Relaxed structures from a DFT study of interstitial O near the interface of Si4O5N2 on Si(001)

They can include metastable forms and reference structures, such as a clean host or a free molecule. Learned potentials proposed many of the starting structures, and made any amorphous part.

A periodic cell (H6N22O55Si154), relaxed in r2SCAN:
237
Lattice="11.5491 0 0 0 11.5491 0 -0.5436 -0.5228 28.8671" pbc="T T T"
O 10.928 7.234 0.163
O 0.401 11.338 0.312
O 3.297 11.308 0.337
Si 2.187 3.311 0.417
Si 10.306 11.414 0.5
Si 9.34 3.818 0.571
O 5.018 6.025 0.594
Si 4.943 11.242 0.623
Si 4.534 7.567 0.662
Si 5.202 3.272 0.795
O 1.671 4.74 0.984
Si 9.486 7.43 0.997
Si 2.253 7.771 1.066
Si 1.844 11.368 1.143
Si 9.557 1.78 1.821
O 5.551 8.064 1.838
Si 5.388 5.234 2.026
Si 9.556 9.571 1.952
Si 5.497 1.46 2.123
Si 1.839 1.84 2.212
Si 9.348 5.513 2.231
Si 1.705 5.828 2.206
Si 5.538 9.658 2.288
Si 1.813 9.525 2.473
Si 7.581 1.725 3.269
Si 11.355 1.9 3.401
Si 7.339 5.608 3.394
Si 7.618 9.653 3.389
Si 11.311 5.652 3.523
Si 11.309 9.5 3.547
Si 3.702 1.752 3.609
Si 3.624 5.603 3.562
Si 3.714 9.599 3.774
Si 7.477 3.663 4.73
Si 7.477 7.612 4.704
Si 7.577 -0.06 4.82
Si 11.349 -0.049 4.796
Si 3.682 3.7 4.926
Si 11.363 3.736 4.871
Si 3.692 7.551 4.917
Si 11.305 7.572 4.887
Si 3.645 -0.057 5.061
Si 5.657 -0.096 6.233
Si 9.462 -0.075 6.205
Si 1.73 3.7 6.248
Si 5.631 3.685 6.221
Si 9.394 3.719 6.167
Si 1.717 7.564 6.213
Si 5.638 7.581 6.209
Si 9.358 7.57 6.18
Si 1.662 -0.089 6.256
Si 1.697 9.506 7.55
Si 9.416 9.516 7.535
Si 1.71 1.799 7.623
Si 5.62 1.789 7.608
Si 9.433 1.819 7.585
Si 1.732 5.646 7.588
Si 5.638 5.64 7.559
Si 9.401 5.645 7.552
Si 5.609 9.51 7.566
Si 3.669 1.77 8.928
Si 3.687 5.648 8.921
Si 11.34 5.646 8.932
Si 3.638 9.517 8.88
Si 7.519 9.522 8.934
Si 11.341 9.506 8.912
Si 7.523 1.782 8.963
Si 11.349 1.796 8.966
Si 7.518 5.643 8.961
Si 3.649 -0.15 10.293
Si -0.189 -0.144 10.321
Si 7.508 -0.135 10.342
Si -0.187 3.711 10.302
Si 3.674 3.693 10.268
Si 7.508 3.701 10.293
Si -0.185 7.602 10.274
Si 3.65 7.612 10.256
Si 7.519 7.6 10.285
Si 1.76 3.67 11.641
Si 5.583 3.7 11.641
Si 9.427 3.658 11.627
Si 9.452 7.617 11.63
Si 5.571 7.673 11.613
Si 1.752 -0.159 11.691
Si 5.549 -0.144 11.677
Si 9.445 -0.141 11.693
Si 1.737 7.57 11.654
Si 9.471 5.628 12.848
Si 5.525 5.711 12.855
Si 5.55 1.772 13.028
Si 1.746 5.599 12.966
Si 1.737 1.765 13.064
Si 9.434 1.773 13.063
Si 1.795 9.469 13.078
Si 5.604 9.532 13.116
Si 9.438 9.501 13.076
Si 7.505 5.785 14.048
Si -0.223 5.445 14.252
Si 3.683 5.682 14.316
Si -0.192 1.712 14.444
Si 7.471 1.731 14.386
Si 3.661 1.817 14.446
Si -0.16 9.419 14.394
Si 3.701 9.46 14.529
Si 7.547 9.625 14.515
Si 7.319 3.866 15.286
Si -0.134 7.368 15.53
Si 7.52 7.553 15.602
Si -0.193 -0.242 15.803
Si 3.723 -0.103 15.818
Si -0.27 3.616 15.835
Si 3.602 3.813 15.751
Si 3.724 7.479 15.884
Si 7.614 -0.019 16.051
Si 9.062 3.858 16.743
Si 5.615 4.445 16.803
Si 9.481 7.082 16.78
Si 1.673 6.884 16.934
Si 1.734 0.163 17.026
H 1.715 1.662 17.045
Si 5.771 6.797 16.957
Si 1.693 4.376 17.066
Si 5.575 -0.057 17.3
N 9.284 5.425 17.411
Si 9.671 -0.059 17.467
O 8.301 2.752 17.768
O 1.352 7.845 18.236
O 5.366 10.097 18.206
O 6.039 3.945 18.346
N 5.644 1.335 18.407
N 9.773 7.623 18.421
O 10.244 1.1 18.51
O 1.974 3.703 18.546
O 6.276 6.956 18.516
O 9.457 10.22 18.459
Si 6.898 2.587 18.593
Si 9.703 5.994 18.948
Si 1.838 -0.071 19.361
Si 9.378 8.924 19.425
O 11.138 5.429 19.453
Si 4.426 9.922 19.547
N 3.556 -0.121 19.597
O 3.409 8.652 19.556
Si 1.801 8.364 19.695
Si 4.536 1.304 19.767
N 1.042 1.474 19.943
Si 7.136 7.034 19.892
Si 10.864 1.311 20.014
Si 1.921 3.024 20.021
N 7.794 8.638 20.018
O 7.402 2.29 20.092
N 8.488 5.899 20.125
N 1.183 9.979 20.073
N 3.484 2.506 20.552
O 1.358 7.085 20.681
O 7.559 -0.333 20.802
O 10.126 2.498 20.841
Si 0.448 5.683 20.814
O 10.361 9.02 20.767
O 5.405 9.682 20.812
O 10.598 -0.01 20.901
H 6.145 6.801 20.943
O 1.328 4.277 20.97
Si 7.01 9.717 21.073
Si 7.043 1.156 21.216
Si -0.115 10.188 21.189
N 5.364 1.125 21.314
Si 9.021 5.621 21.732
Si 3.879 1.58 22.045
N 10.756 5.848 22.026
H 2.884 0.504 22.061
Si 9.251 2.641 22.225
O 8.636 4.131 22.23
O 7.986 1.634 22.436
O 8.106 6.671 22.56
O 7.315 9.246 22.608
O 0.505 10.367 22.688
Si 7.237 7.791 23.323
O 5.649 7.402 23.371
O 10.211 2.349 23.478
O 3.981 1.997 23.614
H 1.274 4.717 23.73
Si 10.974 6.141 23.715
O 10.803 7.726 24.06
Si 1.01 10.864 24.177
O 2.534 -0.12 24.338
H 7.085 4.362 24.328
N 0.878 5.449 24.306
O 3.233 8.058 24.342
O 9.663 5.511 24.455
O 0.088 0.541 24.683
Si 4.716 7.488 24.692
Si 3.607 0.986 24.873
Si 10.47 1.634 24.899
N 7.846 7.721 24.926
N 0.884 9.449 25.131
N 7.125 4.933 25.16
Si 8.403 6.057 25.317
Si 10.915 8.713 25.35
O 4.936 0.226 25.403
O 4.618 6.005 25.379
O 9.193 0.872 25.542
O 9.799 9.872 25.459
Si 2.204 8.468 25.551
N 5.386 8.598 25.824
O 10.853 2.834 25.893
Si 1.372 5.513 25.964
Si 7.068 8.802 26.04
N 7.281 10.521 26.037
O 3.051 1.919 26.061
Si 5.754 5.122 26.163
O 1.831 7.042 26.236
Si 8.907 10.989 26.239
O 2.514 4.433 26.355
Si 5.94 -0.106 26.653
O 10.899 7.844 26.709
O 2.963 9.361 26.652
N 5.133 3.639 26.768
Si 3.442 3.236 26.945
N 8.886 6.105 26.946
N 0.039 5.188 27.014
Si 4.458 9.086 27.169
O 6.494 1.272 27.304
Si -0.372 3.533 27.304
O 6.306 5.992 27.435
Si 10.483 6.44 27.427
O 7.468 8.344 27.553
O 9.24 11.03 27.832
O 0.77 2.563 27.93
Si 6.122 2.742 27.919
Si 7.644 6.759 27.948
N 5.096 10.525 27.882
O 4.383 7.871 28.214
O 7.505 3.416 28.428
O 10.01 3.521 28.401
N 3.226 2.852 28.637
H 1.14 7.434 28.588

A periodic cell (H6N22O55Si154), relaxed in HSE06:
237
Lattice="11.5491 0 0 0 11.5491 0 -0.5436 -0.5228 28.8671" pbc="T T T"
O 10.931 7.232 0.16
O 0.398 11.341 0.34
Si 2.194 3.322 0.428
O 3.296 11.308 0.357
Si 10.306 11.417 0.524
Si 9.346 3.812 0.577
O 5.03 6.038 0.619
Si 4.94 11.244 0.631
Si 4.543 7.577 0.69
Si 5.197 3.286 0.801
O 1.683 4.74 1.014
Si 9.493 7.432 0.994
Si 2.262 7.771 1.099
Si 1.845 11.371 1.16
Si 9.566 1.784 1.841
O 5.558 8.075 1.863
Si 5.392 5.243 2.044
Si 9.563 9.57 1.966
Si 5.496 1.468 2.126
Si 1.849 1.844 2.221
Si 9.355 5.516 2.233
Si 1.713 5.829 2.232
Si 5.54 9.668 2.303
Si 1.817 9.531 2.493
Si 7.583 1.729 3.276
Si 11.365 1.905 3.414
Si 7.349 5.612 3.405
Si 7.624 9.658 3.398
Si 11.312 5.655 3.537
Si 3.709 1.757 3.619
Si 3.632 5.609 3.581
Si 11.312 9.502 3.563
Si 3.719 9.607 3.789
Si 7.484 3.666 4.737
Si 7.484 7.617 4.711
Si 7.583 -0.054 4.827
Si 11.354 -0.044 4.805
Si 3.69 3.703 4.938
Si 11.369 3.74 4.882
Si 3.699 7.559 4.929
Si 11.31 7.574 4.899
Si 3.652 -0.048 5.074
Si 5.665 -0.09 6.24
Si 9.468 -0.069 6.212
Si 5.64 3.689 6.229
Si 9.399 3.722 6.174
Si 1.723 7.568 6.221
Si 5.646 7.586 6.216
Si 9.362 7.574 6.188
Si 1.667 -0.084 6.263
Si 1.737 3.704 6.256
Si 9.422 9.522 7.539
Si 1.716 1.804 7.629
Si 5.628 1.792 7.614
Si 9.439 1.823 7.591
Si 5.645 5.645 7.565
Si 9.407 5.649 7.557
Si 1.739 5.651 7.594
Si 1.704 9.511 7.554
Si 5.617 9.515 7.571
Si 3.675 1.774 8.93
Si 3.694 5.653 8.925
Si 11.346 5.651 8.935
Si 3.645 9.522 8.882
Si 7.526 9.528 8.938
Si 11.347 9.512 8.914
Si 7.53 1.785 8.968
Si 11.355 1.801 8.97
Si 7.525 5.648 8.964
Si -0.182 -0.139 10.322
Si 3.656 -0.146 10.294
Si 7.515 -0.131 10.345
Si -0.18 3.717 10.303
Si 3.681 3.697 10.267
Si 7.516 3.706 10.293
Si -0.179 7.608 10.274
Si 3.656 7.618 10.256
Si 7.526 7.606 10.286
Si 1.768 3.676 11.639
Si 5.591 3.702 11.638
Si 9.434 3.663 11.625
Si 9.459 7.625 11.629
Si 5.577 7.68 11.611
Si 1.758 -0.154 11.692
Si 5.556 -0.14 11.676
Si 9.452 -0.136 11.694
Si 1.743 7.576 11.652
Si 9.48 5.635 12.842
Si 5.531 5.714 12.845
Si 5.557 1.777 13.024
Si 1.754 5.606 12.961
Si 1.743 1.772 13.06
Si 9.441 1.78 13.06
Si 1.8 9.474 13.077
Si 5.611 9.536 13.114
Si 9.444 9.507 13.076
Si 7.511 5.792 14.033
Si -0.214 5.454 14.245
Si 3.693 5.686 14.306
Si -0.186 1.723 14.439
Si 7.478 1.737 14.38
Si 3.668 1.823 14.438
Si -0.155 9.427 14.393
Si 3.707 9.463 14.524
Si 7.552 9.632 14.513
Si 7.327 3.875 15.274
Si -0.127 7.374 15.528
Si 7.528 7.553 15.586
Si 3.609 3.821 15.738
Si -0.19 -0.23 15.795
Si 3.724 -0.097 15.808
Si -0.265 3.628 15.825
Si 3.737 7.477 15.871
Si 7.615 -0.009 16.046
Si 9.065 3.869 16.735
Si 5.622 4.452 16.786
Si 9.483 7.081 16.771
Si 5.784 6.801 16.948
Si 1.687 6.884 16.92
Si 1.737 0.186 17.013
H 1.72 1.686 17.014
Si 1.701 4.382 17.052
Si 5.57 -0.043 17.295
N 9.292 5.43 17.411
Si 9.673 -0.048 17.459
O 8.296 2.755 17.745
O 1.383 7.841 18.226
O 5.363 10.115 18.2
O 6.039 3.947 18.326
N 5.638 1.349 18.394
N 9.762 7.634 18.407
O 9.457 10.226 18.439
O 10.244 1.102 18.511
O 1.975 3.714 18.533
O 6.295 6.966 18.503
Si 6.897 2.591 18.575
Si 9.703 6.01 18.945
Si 1.842 -0.055 19.348
Si 9.381 8.938 19.412
O 11.136 5.455 19.456
Si 4.43 9.942 19.542
N 3.558 -0.105 19.586
O 3.42 8.669 19.556
Si 1.815 8.372 19.683
Si 4.535 1.321 19.756
N 1.045 1.487 19.928
Si 7.146 7.054 19.884
Si 10.87 1.313 20.011
Si 1.921 3.038 20.009
N 7.8 8.658 20.014
O 7.404 2.289 20.069
N 8.495 5.922 20.127
N 1.195 9.989 20.052
N 3.481 2.516 20.543
O 1.366 7.101 20.673
O 10.376 9.032 20.741
O 7.559 -0.321 20.82
Si 0.452 5.704 20.809
O 5.411 9.703 20.802
O 10.621 -0.009 20.894
O 10.131 2.487 20.851
H 6.149 6.825 20.932
O 1.33 4.295 20.954
Si 7.011 9.728 21.073
Si 7.039 1.171 21.205
Si -0.097 10.19 21.174
N 5.362 1.145 21.296
Si 9.029 5.639 21.731
H 2.888 0.508 22.049
Si 3.878 1.587 22.033
N 10.763 5.872 22.026
Si 9.25 2.647 22.226
O 8.659 4.144 22.217
O 7.968 1.664 22.426
O 8.099 6.673 22.561
O 7.306 9.243 22.603
O 0.524 10.358 22.673
Si 7.229 7.793 23.321
O 5.643 7.408 23.376
O 10.185 2.342 23.493
O 3.988 1.994 23.604
H 1.3 4.763 23.712
Si 10.973 6.154 23.717
O 10.799 7.734 24.074
Si 1.013 10.86 24.164
O 2.528 -0.103 24.331
H 7.094 4.359 24.34
N 0.871 5.454 24.309
O 9.659 5.524 24.446
O 3.237 8.053 24.353
O 0.075 0.526 24.66
Si 4.72 7.489 24.702
Si 3.611 0.991 24.867
Si 10.467 1.621 24.904
N 7.835 7.727 24.924
N 0.891 9.449 25.126
N 7.132 4.939 25.165
Si 8.403 6.069 25.312
O 4.93 0.22 25.405
O 4.633 6.008 25.386
Si 10.922 8.715 25.363
O 9.799 9.861 25.498
O 9.201 0.859 25.564
Si 2.205 8.461 25.556
N 5.383 8.599 25.837
O 10.867 2.811 25.901
Si 1.37 5.51 25.964
Si 7.064 8.805 26.045
O 3.069 1.932 26.054
N 7.278 10.523 26.053
Si 5.766 5.127 26.171
O 1.833 7.036 26.238
Si 8.906 10.984 26.267
O 2.515 4.434 26.352
Si 5.929 -0.107 26.658
O 10.923 7.839 26.716
O 2.961 9.348 26.662
N 5.139 3.649 26.778
Si 3.449 3.245 26.946
N 8.894 6.12 26.938
N 0.036 5.181 27.009
Si 4.454 9.084 27.183
O 6.47 1.273 27.309
Si -0.372 3.526 27.306
O 6.321 5.991 27.442
Si 10.49 6.44 27.426
O 7.47 8.345 27.553
O 0.769 2.573 27.95
Si 6.116 2.743 27.928
Si 7.657 6.765 27.943
N 5.087 10.526 27.889
O 9.233 11.028 27.859
O 4.383 7.884 28.242
O 10.002 3.516 28.394
O 7.502 3.394 28.451
N 3.228 2.866 28.638
H 1.15 7.421 28.62

A periodic cell (H6N22O55Si154, charge +1, net moment 1 μB), relaxed in HSE06:
237
Lattice="11.5491 0 0 0 11.5491 0 -0.5436 -0.5228 28.8671" pbc="T T T"
O 10.93 7.228 0.162
Si 2.192 3.316 0.424
O 0.396 11.338 0.354
O 3.295 11.307 0.37
Si 10.303 11.418 0.52
Si 9.343 3.812 0.574
O 5.031 6.035 0.627
Si 4.941 11.245 0.626
Si 4.546 7.575 0.69
Si 5.194 3.283 0.795
O 1.683 4.728 1.028
Si 9.491 7.429 0.987
Si 2.263 7.768 1.093
Si 1.843 11.364 1.165
Si 9.563 1.785 1.847
O 5.556 8.074 1.87
Si 5.389 5.237 2.048
Si 9.557 9.566 1.969
Si 5.499 1.469 2.13
Si 1.847 1.841 2.227
Si 9.352 5.517 2.236
Si 1.712 5.827 2.233
Si 5.537 9.665 2.31
Si 1.814 9.518 2.499
Si 7.583 1.728 3.279
Si 11.364 1.903 3.415
Si 7.347 5.609 3.406
Si 7.622 9.659 3.403
Si 11.309 5.654 3.538
Si 3.71 1.752 3.618
Si 3.629 5.608 3.584
Si 11.306 9.507 3.563
Si 3.713 9.606 3.795
Si 7.484 3.667 4.742
Si 7.482 7.617 4.714
Si 7.583 -0.054 4.834
Si 11.353 -0.045 4.813
Si 3.687 3.7 4.941
Si 11.368 3.74 4.886
Si 3.701 7.554 4.936
Si 11.311 7.574 4.901
Si 3.653 -0.051 5.082
Si 5.667 -0.09 6.245
Si 9.466 -0.067 6.218
Si 5.639 3.689 6.229
Si 9.399 3.722 6.176
Si 1.722 7.572 6.223
Si 5.646 7.588 6.22
Si 9.36 7.578 6.187
Si 1.665 -0.081 6.268
Si 1.736 3.705 6.257
Si 9.423 9.522 7.541
Si 1.716 1.806 7.633
Si 5.627 1.795 7.618
Si 9.44 1.826 7.594
Si 5.642 5.644 7.565
Si 1.739 5.651 7.594
Si 9.41 5.651 7.555
Si 1.708 9.511 7.559
Si 5.619 9.516 7.576
Si 3.675 1.776 8.933
Si 3.694 5.656 8.925
Si 11.345 5.655 8.933
Si 3.648 9.524 8.886
Si 7.527 9.529 8.94
Si 11.346 9.515 8.914
Si 7.531 1.787 8.969
Si 11.354 1.803 8.971
Si 7.526 5.652 8.96
Si -0.179 -0.137 10.321
Si 3.657 -0.143 10.296
Si 7.517 -0.128 10.344
Si -0.177 3.72 10.3
Si 3.68 3.701 10.266
Si 7.517 3.71 10.29
Si -0.175 7.609 10.272
Si 3.658 7.618 10.256
Si 7.527 7.605 10.283
Si 1.768 3.68 11.639
Si 5.591 3.706 11.635
Si 9.436 3.666 11.622
Si 9.46 7.628 11.626
Si 5.579 7.682 11.61
Si 1.758 -0.151 11.692
Si 5.559 -0.138 11.676
Si 9.454 -0.134 11.69
Si 1.744 7.58 11.652
Si 9.483 5.637 12.836
Si 5.529 5.716 12.842
Si 5.558 1.782 13.021
Si 1.756 5.61 12.957
Si 1.745 1.775 13.057
Si 9.444 1.781 13.054
Si 1.803 9.476 13.076
Si 5.613 9.539 13.111
Si 9.447 9.509 13.071
Si 7.513 5.794 14.031
Si -0.213 5.455 14.245
Si 3.692 5.69 14.307
Si -0.184 1.723 14.438
Si 7.481 1.738 14.378
Si 3.669 1.826 14.438
Si -0.155 9.429 14.393
Si 3.709 9.467 14.524
Si 7.555 9.635 14.511
Si 7.327 3.877 15.269
Si -0.123 7.375 15.526
Si 7.53 7.556 15.582
Si 3.61 3.822 15.735
Si -0.187 -0.228 15.793
Si 3.725 -0.094 15.807
Si -0.261 3.63 15.821
Si 3.74 7.481 15.87
Si 7.617 -0.007 16.044
Si 9.065 3.869 16.736
Si 5.625 4.455 16.785
Si 9.485 7.081 16.773
Si 5.787 6.804 16.949
Si 1.688 6.887 16.923
Si 1.738 0.187 17.016
H 1.718 1.687 17.004
Si 1.704 4.383 17.055
Si 5.571 -0.041 17.297
N 9.293 5.43 17.408
Si 9.678 -0.046 17.463
O 8.295 2.754 17.738
O 1.382 7.846 18.223
O 5.364 10.115 18.195
O 6.043 3.948 18.32
N 5.639 1.351 18.39
N 9.762 7.634 18.403
O 9.457 10.224 18.433
O 10.246 1.104 18.509
O 1.978 3.71 18.529
O 6.301 6.968 18.498
Si 6.898 2.591 18.576
Si 9.704 6.01 18.947
Si 1.844 -0.055 19.353
Si 9.382 8.938 19.412
O 11.138 5.456 19.451
O 3.422 8.669 19.549
Si 4.431 9.941 19.54
N 3.561 -0.104 19.58
Si 1.817 8.374 19.683
Si 4.536 1.321 19.757
N 1.047 1.488 19.926
Si 7.147 7.055 19.886
Si 10.871 1.314 20.013
Si 1.923 3.038 20.01
N 7.801 8.658 20.013
O 7.407 2.289 20.067
N 8.495 5.921 20.125
N 1.197 9.99 20.052
N 3.483 2.517 20.542
O 1.367 7.101 20.669
O 10.378 9.031 20.738
O 7.561 -0.321 20.817
Si 0.453 5.705 20.808
O 5.412 9.702 20.799
O 10.621 -0.01 20.892
O 10.132 2.488 20.85
O 1.33 4.295 20.949
H 6.145 6.824 20.928
Si 7.013 9.729 21.073
Si 7.042 1.171 21.205
Si -0.096 10.19 21.175
N 5.364 1.145 21.295
Si 9.029 5.638 21.732
H 2.889 0.51 22.048
Si 3.881 1.588 22.034
N 10.764 5.873 22.024
Si 9.252 2.647 22.226
O 8.659 4.143 22.215
O 7.971 1.663 22.425
O 8.099 6.674 22.558
O 7.306 9.244 22.602
O 0.522 10.355 22.674
Si 7.228 7.793 23.32
O 5.643 7.408 23.375
O 10.188 2.343 23.492
O 3.991 1.991 23.606
H 1.3 4.758 23.713
Si 10.974 6.152 23.716
O 10.8 7.731 24.077
Si 1.012 10.859 24.164
O 2.528 -0.107 24.33
H 7.09 4.359 24.338
N 0.87 5.451 24.31
O 9.659 5.521 24.444
O 3.236 8.053 24.355
O 0.073 0.524 24.661
Si 4.719 7.487 24.7
Si 3.61 0.988 24.865
Si 10.466 1.62 24.902
N 7.835 7.725 24.924
N 0.891 9.448 25.13
N 7.131 4.935 25.166
Si 8.403 6.066 25.309
O 4.928 0.218 25.408
O 4.632 6.007 25.387
Si 10.922 8.713 25.365
O 9.799 9.859 25.501
O 9.199 0.859 25.563
Si 2.204 8.459 25.557
N 5.383 8.596 25.838
O 10.864 2.808 25.903
Si 1.369 5.508 25.963
Si 7.065 8.802 26.044
O 3.067 1.927 26.055
N 7.278 10.521 26.057
Si 5.765 5.125 26.168
O 1.832 7.034 26.241
Si 8.906 10.983 26.263
O 2.513 4.432 26.357
Si 5.93 -0.109 26.656
O 10.922 7.839 26.721
O 2.959 9.342 26.67
N 5.137 3.646 26.779
Si 3.447 3.241 26.941
N 8.893 6.116 26.937
N 0.036 5.179 27.013
Si 4.455 9.081 27.181
O 6.471 1.269 27.314
Si -0.375 3.525 27.304
O 6.318 5.985 27.445
Si 10.489 6.438 27.424
O 7.468 8.343 27.554
Si 6.115 2.741 27.922
Si 7.654 6.762 27.937
N 5.086 10.524 27.891
O 9.235 11.031 27.86
O 0.763 2.569 27.953
O 4.389 7.886 28.25
O 10.002 3.514 28.399
O 7.497 3.393 28.456
N 3.225 2.861 28.638
H 1.146 7.426 28.618
